Relaxed structures: P6/mmm AlB2(10-12) on P-4m2 AlInP2(100) [zincblende (110)]

4 cells of AlB2(10-12) on 3 of AlInP2(100), with [1-210] along [001]; the film is strained by −2.0% and −4.8% in the plane and +2.5% along its normal. The learned potential PET-MAD placed the film on the substrate, for up to three pairs of terminations. DFT then relaxed up to 6 Å on each side of the interface, with the rest of the substrate held and the rest of the film rigid, and the same atoms of each slab alone.

The interface (47 Al, 64 B, 15 In and 30 P atoms), relaxed in r2SCAN+rVV10:
156
Lattice="0 5.688 0 -11.9988 0 0 0 0 44.8" pbc="T T F"
P -10.004 3.938 7.206
P -6.004 3.938 7.206
P -2.005 3.938 7.206
In -8.005 5.266 7.789
In -4.005 5.266 7.789
In -0.006 5.266 7.789
P -8 1.528 9.344
P -4 1.528 9.344
P 0 1.528 9.344
Al -9.998 2.82 9.295
Al -5.999 2.82 9.295
Al -1.999 2.82 9.295
P -9.998 4.105 11.337
P -5.998 4.105 11.337
P -1.999 4.105 11.337
In -11.997 5.67 11.385
In -7.997 5.67 11.385
In -3.997 5.67 11.385
P -7.999 1.55 13.352
P -4 1.55 13.352
P 0 1.55 13.352
Al -9.999 2.844 13.352
Al -5.999 2.844 13.352
Al -2 2.844 13.352
In -7.999 0 15.352
In -4 0 15.352
In 0 0 15.352
P -9.999 4.138 15.352
P -5.999 4.138 15.352
P -2 4.138 15.352
P -7.999 1.55 17.352
P -4 1.55 17.352
P 0 1.55 17.352
Al -9.999 2.844 17.352
Al -5.999 2.844 17.352
Al -2 2.844 17.352
In -7.999 0 19.352
In -4 0 19.352
In 0 0 19.352
P -9.999 4.138 19.352
P -5.999 4.138 19.352
P -2 4.138 19.352
P -7.975 1.555 21.308
P -0.034 1.573 21.336
Al -9.997 2.798 21.291
Al -5.97 2.834 21.348
P -3.993 1.499 21.432
Al -2.033 2.861 21.404
P -10.006 4.151 23.191
In -11.988 5.626 23.238
In -8.004 5.678 23.281
P -6 4.119 23.364
P -1.978 4.112 23.483
In -3.985 5.651 23.505
P -8.222 1.576 25.184
Al -10.178 3.006 25.233
P -0.029 1.401 25.312
Al -6.187 2.788 25.312
P -3.767 1.659 25.467
Al -1.749 2.968 25.612
B -10.896 4.584 26.82
B -5.161 1.7 26.908
B -5.115 4.562 26.947
Al -9.237 0.416 27.047
B -10.962 1.798 26.962
B -11.787 0.337 27.082
B -5.857 0.278 27.317
B -11.784 3.251 27.261
Al -3.491 0.204 27.412
B -5.857 3.153 27.366
Al -3.615 3.226 27.694
Al -9.537 3.204 27.831
B -1.392 3.195 27.978
B -1.322 0.307 28.105
B -7.344 0.303 28.247
B -7.354 3.141 28.263
B -2.063 1.74 28.589
B -2.066 4.597 28.648
B -8.092 1.718 28.725
B -8.071 4.578 28.725
Al -11.821 1.722 28.97
Al -11.77 4.611 28.977
Al -5.813 1.697 29.06
Al -5.824 4.581 29.077
B -9.552 1.719 29.646
B -3.515 1.732 29.566
B -3.516 4.588 29.6
B -9.53 4.577 29.671
B -10.319 0.308 30.075
B -4.262 0.318 30.082
B -10.294 3.151 30.086
B -4.263 3.151 30.071
Al -1.968 0.317 30.43
Al -8.019 0.306 30.477
Al -7.997 3.148 30.51
Al -1.995 3.161 30.472
B -11.762 0.311 31.012
B -5.728 0.313 31.004
B -11.766 3.158 30.971
B -5.729 3.152 30.994
B -6.479 1.731 31.461
B -0.498 1.735 31.453
B -6.475 4.576 31.464
B -0.498 4.579 31.457
Al -10.214 1.736 31.927
Al -4.215 1.736 31.927
Al -10.214 4.58 31.927
Al -4.215 4.58 31.927
B -7.925 1.732 32.393
B -1.925 1.732 32.393
B -7.925 4.576 32.393
B -1.925 4.576 32.393
B -8.667 0.311 32.874
B -2.668 0.311 32.874
B -8.667 3.155 32.874
B -2.668 3.155 32.874
Al -6.395 0.312 33.334
Al -0.395 0.312 33.334
Al -6.395 3.156 33.334
Al -0.395 3.156 33.334
B -10.134 0.31 33.758
B -4.134 0.31 33.758
B -10.134 3.154 33.758
B -4.134 3.154 33.758
B -10.866 1.732 34.233
B -4.867 1.732 34.233
B -10.866 4.576 34.233
B -4.867 4.576 34.233
Al -8.595 1.736 34.739
Al -2.596 1.736 34.739
Al -8.595 4.58 34.739
Al -2.596 4.58 34.739
B -6.286 1.731 35.187
B -0.286 1.731 35.187
B -6.286 4.575 35.187
B -0.286 4.575 35.187
B -6.986 0.31 35.71
B -0.986 0.31 35.71
B -6.986 3.155 35.71
B -0.986 3.155 35.71
Al -10.789 0.317 36.365
Al -4.79 0.317 36.365
Al -10.789 3.161 36.365
Al -4.79 3.161 36.365
B -8.519 0.312 36.56
B -2.519 0.312 36.56
B -8.519 3.155 36.56
B -2.519 3.155 36.56
B -9.274 1.736 36.89
B -3.275 1.736 36.89
B -9.274 4.58 36.89
B -3.275 4.58 36.89
Al -7.02 1.742 37.636
Al -1.02 1.742 37.636
Al -7.02 4.585 37.636
Al -1.02 4.585 37.636

The strained slab of P6/mmm AlB2(10-12) alone (32 Al and 64 B atoms), relaxed in r2SCAN+rVV10:
96
Lattice="0 5.688 0 -11.9988 0 0 0 0 24" pbc="T T F"
B -10.97 1.705 6.62
B -4.971 1.705 6.62
B -10.971 4.549 6.62
B -4.971 4.549 6.62
B -11.718 0.284 6.976
Al -9.434 0.283 6.999
B -5.719 0.283 6.976
Al -3.435 0.283 6.999
B -11.718 3.127 6.976
Al -9.434 3.127 6.999
B -5.719 3.127 6.976
Al -3.435 3.127 6.999
B -7.285 0.283 7.87
B -1.285 0.283 7.87
B -7.285 3.127 7.87
B -1.285 3.127 7.87
B -8.026 1.705 8.361
B -2.026 1.705 8.361
B -8.026 4.549 8.361
B -2.027 4.549 8.362
Al -11.733 1.705 8.699
Al -5.734 1.705 8.699
Al -11.733 4.549 8.699
Al -5.734 4.549 8.698
B -9.486 1.705 9.333
B -3.486 1.705 9.333
B -9.486 4.549 9.333
B -3.487 4.549 9.333
B -10.225 0.283 9.811
B -4.226 0.283 9.811
B -10.225 3.127 9.811
B -4.226 3.127 9.811
Al -7.945 0.283 10.136
Al -1.946 0.283 10.136
Al -7.945 3.127 10.136
Al -1.946 3.127 10.136
B -11.7 0.283 10.701
B -5.7 0.283 10.701
B -11.7 3.127 10.701
B -5.7 3.127 10.701
B -6.451 1.705 11.157
B -0.452 1.705 11.157
B -6.451 4.549 11.157
B -0.452 4.549 11.157
Al -10.174 1.706 11.631
Al -4.174 1.706 11.631
Al -10.174 4.551 11.631
Al -4.174 4.551 11.631
B -7.884 1.703 12.097
B -1.885 1.703 12.097
B -7.884 4.547 12.097
B -1.885 4.547 12.097
B -8.626 0.282 12.578
B -2.627 0.282 12.578
B -8.626 3.126 12.578
B -2.627 3.126 12.578
Al -6.354 0.283 13.038
Al -0.354 0.283 13.038
Al -6.354 3.127 13.038
Al -0.354 3.127 13.038
B -10.093 0.281 13.461
B -4.094 0.281 13.461
B -10.093 3.124 13.461
B -4.094 3.124 13.461
B -10.825 1.703 13.936
B -4.826 1.703 13.936
B -10.825 4.547 13.936
B -4.826 4.547 13.936
Al -8.554 1.706 14.443
Al -2.555 1.706 14.443
Al -8.554 4.55 14.443
Al -2.555 4.55 14.443
B -6.245 1.702 14.89
B -0.245 1.702 14.89
B -6.245 4.546 14.89
B -0.245 4.546 14.89
B -6.945 0.281 15.414
B -0.946 0.281 15.414
B -6.945 3.125 15.414
B -0.946 3.125 15.414
Al -10.748 0.288 16.069
Al -4.749 0.288 16.069
Al -10.748 3.132 16.069
Al -4.749 3.132 16.069
B -8.478 0.282 16.264
B -2.479 0.282 16.264
B -8.478 3.126 16.264
B -2.479 3.126 16.264
B -9.234 1.707 16.593
B -3.234 1.707 16.593
B -9.234 4.551 16.593
B -3.234 4.551 16.593
Al -6.979 1.712 17.34
Al -0.98 1.712 17.34
Al -6.979 4.556 17.34
Al -0.98 4.556 17.34

The interface (47 Al, 64 B, 15 In and 30 P atoms), relaxed in r2SCAN+rVV10:
156
Lattice="0 5.688 0 -11.9988 0 0 0 0 44.8" pbc="T T F"
P -10.004 3.938 7.128
P -6.004 3.938 7.128
P -2.005 3.938 7.128
In -8.005 5.266 7.711
In -4.005 5.266 7.711
In -0.006 5.266 7.711
Al -9.998 2.82 9.217
Al -5.999 2.82 9.217
Al -1.999 2.82 9.217
P -8 1.528 9.266
P -4 1.528 9.266
P 0 1.528 9.266
P -9.998 4.105 11.259
P -5.998 4.105 11.259
P -1.999 4.105 11.259
In -11.997 5.67 11.307
In -7.997 5.67 11.307
In -3.997 5.67 11.307
P -7.999 1.55 13.274
P -4 1.55 13.274
P 0 1.55 13.274
Al -9.999 2.844 13.274
Al -5.999 2.844 13.274
Al -2 2.844 13.274
In -7.999 0 15.274
In -4 0 15.274
In 0 0 15.274
P -9.999 4.138 15.274
P -5.999 4.138 15.274
P -2 4.138 15.274
P -7.999 1.55 17.274
P -4 1.55 17.274
P 0 1.55 17.274
Al -9.999 2.844 17.274
Al -5.999 2.844 17.274
Al -2 2.844 17.274
In -7.999 0 19.274
In -4 0 19.274
In 0 0 19.274
P -9.999 4.138 19.274
P -5.999 4.138 19.274
P -2 4.138 19.274
Al -9.993 2.822 21.22
P -3.997 1.53 21.291
P -0.005 1.547 21.285
P -7.982 1.552 21.299
Al -5.994 2.845 21.281
Al -1.996 2.839 21.295
P -9.983 4.267 23.072
In -7.967 0.042 23.343
In -0.047 0.016 23.312
P -6.033 4.122 23.301
P -1.961 4.079 23.347
In -3.973 5.585 23.251
Al -9.978 2.954 24.953
P -3.93 1.558 25.121
P -11.917 1.635 25.275
Al -5.949 2.797 25.291
P -8.042 1.555 25.443
Al -2.008 2.978 25.51
Al -10.585 4.016 27.223
Al -6.959 5.352 27.158
Al -4.585 1.006 27.298
Al -10.746 1.082 27.253
Al -4.602 3.893 27.316
B -8.513 1.171 27.427
B -2.355 3.847 27.577
B -8.413 3.97 27.729
B -2.341 1.037 27.961
B -9.108 5.42 28.1
B -9.134 2.544 28.15
B -3.072 5.291 28.19
B -3.09 2.457 28.279
Al -6.855 2.481 28.386
Al -0.869 5.301 28.445
Al -0.895 2.482 28.566
B -10.647 2.534 29.023
B -4.581 2.476 29.133
B -4.599 5.31 29.088
B -10.625 5.402 29.052
B -5.381 3.902 29.515
B -11.331 1.115 29.608
B -5.318 1.055 29.578
B -11.301 3.965 29.589
Al -8.963 3.978 29.928
Al -9.011 1.106 29.963
Al -3.039 3.912 30.018
Al -3.05 1.062 30.077
B -6.793 1.082 30.464
B -0.772 1.097 30.526
B -6.794 3.926 30.49
B -0.767 3.952 30.502
B -7.513 2.507 30.97
B -1.493 2.527 30.992
B -7.522 5.353 30.955
B -1.503 5.361 30.994
Al -11.225 2.523 31.422
Al -5.258 2.498 31.39
Al -5.279 5.346 31.36
Al -11.226 5.372 31.428
B -8.977 2.515 31.872
B -2.965 2.519 31.891
B -8.977 5.359 31.884
B -2.973 5.357 31.889
B -9.705 1.093 32.366
B -3.706 1.093 32.366
B -9.705 3.938 32.366
B -3.706 3.938 32.366
Al -7.415 1.096 32.835
Al -1.415 1.096 32.835
Al -7.415 3.94 32.835
Al -1.415 3.94 32.835
B -11.152 1.093 33.28
B -5.153 1.093 33.28
B -11.152 3.937 33.28
B -5.153 3.937 33.28
B -11.878 2.516 33.782
B -5.878 2.516 33.782
B -11.878 5.36 33.782
B -5.878 5.36 33.782
Al -9.621 2.517 34.254
Al -3.622 2.517 34.254
Al -9.621 5.361 34.254
Al -3.622 5.361 34.254
B -7.347 2.515 34.65
B -1.348 2.515 34.65
B -7.347 5.359 34.65
B -1.348 5.359 34.65
B -8.091 1.094 35.102
B -2.092 1.094 35.102
B -8.091 3.938 35.102
B -2.092 3.938 35.102
Al -11.756 1.095 35.682
Al -5.756 1.095 35.682
Al -11.756 3.939 35.682
Al -5.756 3.939 35.682
B -9.514 1.093 36.08
B -3.514 1.093 36.08
B -9.514 3.937 36.08
B -3.514 3.937 36.08
B -10.193 2.516 36.64
B -4.194 2.516 36.64
B -10.193 5.36 36.64
B -4.194 5.36 36.64
Al -7.969 2.52 37.135
Al -1.97 2.52 37.135
Al -7.969 5.364 37.135
Al -1.97 5.364 37.135
B -11.702 2.516 37.518
B -5.703 2.516 37.518
B -11.702 5.36 37.518
B -5.703 5.36 37.518
B -6.501 1.095 37.796
B -0.502 1.095 37.796
B -6.501 3.938 37.796
B -0.502 3.938 37.796

The strained slab of P6/mmm AlB2(10-12) alone (32 Al and 64 B atoms), relaxed in r2SCAN+rVV10:
96
Lattice="0 5.688 0 -11.9988 0 0 0 0 24" pbc="T T F"
Al -10.403 1.093 6.708
Al -4.404 1.093 6.707
Al -10.403 3.936 6.708
Al -4.404 3.937 6.708
B -8.274 1.093 7.416
B -2.275 1.093 7.416
B -8.274 3.937 7.416
B -2.275 3.937 7.416
Al -6.699 2.514 7.673
Al -0.7 2.514 7.676
Al -6.699 5.358 7.674
Al -0.7 5.358 7.671
B -8.986 2.515 7.813
B -2.987 2.515 7.812
B -8.986 5.359 7.813
B -2.987 5.359 7.813
B -10.539 2.515 8.643
B -4.539 2.515 8.643
B -10.539 5.359 8.643
B -4.539 5.359 8.643
B -11.294 1.093 9.086
B -5.294 1.093 9.086
B -11.293 3.937 9.086
B -5.294 3.937 9.086
Al -8.961 1.093 9.579
Al -2.962 1.093 9.579
Al -8.961 3.937 9.579
Al -2.962 3.937 9.579
B -6.731 1.093 10.048
B -0.732 1.093 10.048
B -6.731 3.937 10.048
B -0.732 3.937 10.048
B -7.453 2.515 10.546
B -1.453 2.515 10.546
B -7.453 5.359 10.546
B -1.453 5.359 10.546
Al -11.208 2.515 10.94
Al -5.208 2.515 10.939
Al -11.208 5.359 10.939
Al -5.208 5.359 10.939
B -8.926 2.515 11.457
B -2.927 2.515 11.457
B -8.926 5.359 11.457
B -2.927 5.359 11.457
B -9.668 1.092 11.919
B -3.669 1.092 11.919
B -9.668 3.936 11.919
B -3.669 3.936 11.919
Al -7.378 1.095 12.388
Al -1.378 1.095 12.388
Al -7.378 3.939 12.388
Al -1.378 3.939 12.388
B -11.115 1.092 12.834
B -5.115 1.092 12.834
B -11.115 3.936 12.834
B -5.115 3.936 12.834
B -11.841 2.515 13.336
B -5.841 2.515 13.336
B -11.841 5.359 13.336
B -5.841 5.359 13.336
Al -9.584 2.516 13.808
Al -3.585 2.516 13.808
Al -9.584 5.36 13.808
Al -3.585 5.36 13.808
B -7.31 2.514 14.204
B -1.31 2.514 14.204
B -7.31 5.358 14.204
B -1.31 5.358 14.204
B -8.054 1.093 14.656
B -2.054 1.093 14.656
B -8.054 3.936 14.656
B -2.054 3.936 14.656
Al -11.718 1.094 15.236
Al -5.719 1.094 15.236
Al -11.718 3.938 15.236
Al -5.719 3.938 15.236
B -9.476 1.091 15.634
B -3.477 1.091 15.634
B -9.476 3.935 15.634
B -3.477 3.935 15.634
B -10.156 2.515 16.193
B -4.157 2.515 16.193
B -10.156 5.359 16.193
B -4.157 5.359 16.193
Al -7.932 2.519 16.688
Al -1.933 2.519 16.688
Al -7.932 5.363 16.688
Al -1.933 5.363 16.688
B -11.665 2.514 17.071
B -5.666 2.514 17.071
B -11.665 5.359 17.071
B -5.666 5.359 17.071
B -6.464 1.093 17.35
B -0.465 1.093 17.35
B -6.464 3.937 17.35
B -0.465 3.937 17.35

The interface (47 Al, 64 B, 15 In and 30 P atoms), relaxed in r2SCAN+rVV10:
156
Lattice="0 5.688 0 -11.9988 0 0 0 0 44.8" pbc="T T F"
P -8.002 1.447 7.026
P -4.002 1.447 7.026
P -0.003 1.447 7.026
Al -10.001 2.474 7.7
Al -6.002 2.474 7.7
Al -2.002 2.474 7.7
In -11.997 0.021 9.151
In -7.998 0.021 9.151
In -3.998 0.021 9.151
P -9.999 4.163 9.318
P -5.999 4.163 9.318
P -2 4.163 9.318
P -7.998 1.526 11.238
P -3.999 1.526 11.238
P 0.001 1.526 11.238
Al -9.998 2.829 11.295
Al -5.998 2.829 11.295
Al -1.999 2.829 11.295
In -7.999 0 13.267
In -4 0 13.267
In 0 0 13.267
P -9.999 4.138 13.267
P -5.999 4.138 13.267
P -2 4.138 13.267
P -7.999 1.55 15.266
P -4 1.55 15.266
P 0 1.55 15.266
Al -9.999 2.844 15.266
Al -5.999 2.844 15.266
Al -2 2.844 15.266
In -7.999 0 17.266
In -4 0 17.266
In 0 0 17.266
P -9.999 4.138 17.266
P -5.999 4.138 17.266
P -2 4.138 17.266
P -7.999 1.55 19.266
P -4 1.55 19.266
P 0 1.55 19.266
Al -9.999 2.844 19.266
Al -5.999 2.844 19.266
Al -2 2.844 19.266
P -1.986 4.208 21.185
In -11.939 5.674 21.248
In -4.025 0.021 21.294
P -5.992 4.125 21.315
P -9.93 4.151 21.25
In -7.944 0.057 21.356
Al -1.945 2.88 23.112
P -11.955 1.576 23.212
Al -9.928 2.836 23.228
P -3.948 1.637 23.263
P -7.927 1.562 23.443
Al -5.958 2.933 23.402
P -1.893 4.049 25.118
In -11.912 5.654 25.147
P -9.895 4.092 25.185
In -3.659 0.19 25.307
P -5.867 4.447 25.341
In -8.108 0.203 25.658
Al -1.547 2.666 27.094
Al -10.963 3.715 27.319
Al -5.182 1.048 27.532
Al -5.122 3.775 27.478
Al -11.186 0.992 27.581
B -2.904 1.022 27.841
B -8.908 0.891 27.91
B -2.947 3.854 28.136
B -8.857 3.769 28.18
B -3.624 5.287 28.427
B -9.593 2.339 28.463
B -3.621 2.413 28.474
B -9.629 5.18 28.503
Al -7.358 2.345 28.616
Al -1.361 5.16 28.668
Al -7.408 5.2 28.814
B -5.158 5.272 29.284
B -11.125 2.359 29.366
B -5.149 2.399 29.365
B -11.128 5.178 29.366
B -11.884 0.937 29.783
B -5.886 0.986 29.842
B -11.84 3.773 29.872
B -5.837 3.833 29.852
Al -3.486 0.993 30.2
Al -9.573 0.946 30.276
Al -9.586 3.775 30.317
Al -3.523 3.796 30.27
B -1.317 0.945 30.749
B -7.324 0.972 30.773
B -7.301 3.815 30.767
B -1.309 3.789 30.778
B -2.04 2.371 31.25
B -8.038 2.391 31.254
B -8.039 5.233 31.251
B -2.034 5.217 31.261
Al -11.797 2.369 31.629
Al -5.763 2.394 31.68
Al -11.781 5.208 31.658
Al -5.765 5.236 31.683
B -3.508 5.228 32.149
B -9.502 2.385 32.165
B -3.503 2.379 32.168
B -9.504 5.227 32.159
B -10.24 0.961 32.636
B -4.24 0.961 32.636
B -10.24 3.804 32.636
B -4.24 3.804 32.636
Al -7.949 0.963 33.104
Al -1.95 0.963 33.104
Al -7.949 3.807 33.104
Al -1.95 3.807 33.104
B -11.686 0.96 33.55
B -5.687 0.96 33.55
B -11.686 3.804 33.55
B -5.687 3.804 33.55
B -6.413 2.383 34.052
B -0.413 2.383 34.052
B -6.413 5.227 34.052
B -0.413 5.227 34.052
Al -10.155 2.384 34.524
Al -4.156 2.384 34.524
Al -10.155 5.228 34.524
Al -4.156 5.228 34.524
B -7.881 2.382 34.92
B -1.882 2.382 34.92
B -7.881 5.226 34.92
B -1.882 5.226 34.92
B -8.625 0.961 35.372
B -2.626 0.961 35.372
B -8.625 3.804 35.372
B -2.626 3.804 35.372
Al -6.29 0.962 35.952
Al -0.291 0.962 35.952
Al -6.29 3.806 35.952
Al -0.291 3.806 35.952
B -10.048 0.96 36.35
B -4.048 0.96 36.35
B -10.048 3.804 36.35
B -4.048 3.804 36.35
B -10.728 2.383 36.91
B -4.728 2.383 36.91
B -10.728 5.227 36.91
B -4.728 5.227 36.91
Al -8.503 2.387 37.405
Al -2.504 2.387 37.405
Al -8.503 5.231 37.405
Al -2.504 5.231 37.405
B -6.237 2.383 37.788
B -0.237 2.383 37.788
B -6.237 5.227 37.788
B -0.237 5.227 37.788
B -7.035 0.961 38.066
B -1.036 0.961 38.066
B -7.035 3.805 38.066
B -1.036 3.805 38.066
